Relaxed crystal structures

ScPd2 (Fddd), relaxed in r2SCAN:
{"group": "Fddd", "origin": 2, "cell": {"a": 5.066, "b": 8.389, "c": 9.356}, "sites": [["Sc", "8a", 0.125, 0.125, 0.125], ["Pd", "16f", 0.125, 0.4579, 0.125]]}

ReAl2 (Fddd), relaxed in r2SCAN:
{"group": "Fddd", "origin": 2, "cell": {"a": 4.773, "b": 8.146, "c": 8.85}, "sites": [["Re", "8a", 0.125, 0.125, 0.125], ["Al", "16f", 0.125, 0.4574, 0.125]]}

ReGa2 (Fddd), relaxed in r2SCAN:
{"group": "Fddd", "origin": 2, "cell": {"a": 4.822, "b": 8.288, "c": 8.703}, "sites": [["Re", "8a", 0.125, 0.125, 0.125], ["Ga", "16f", 0.125, 0.4588, 0.125]]}
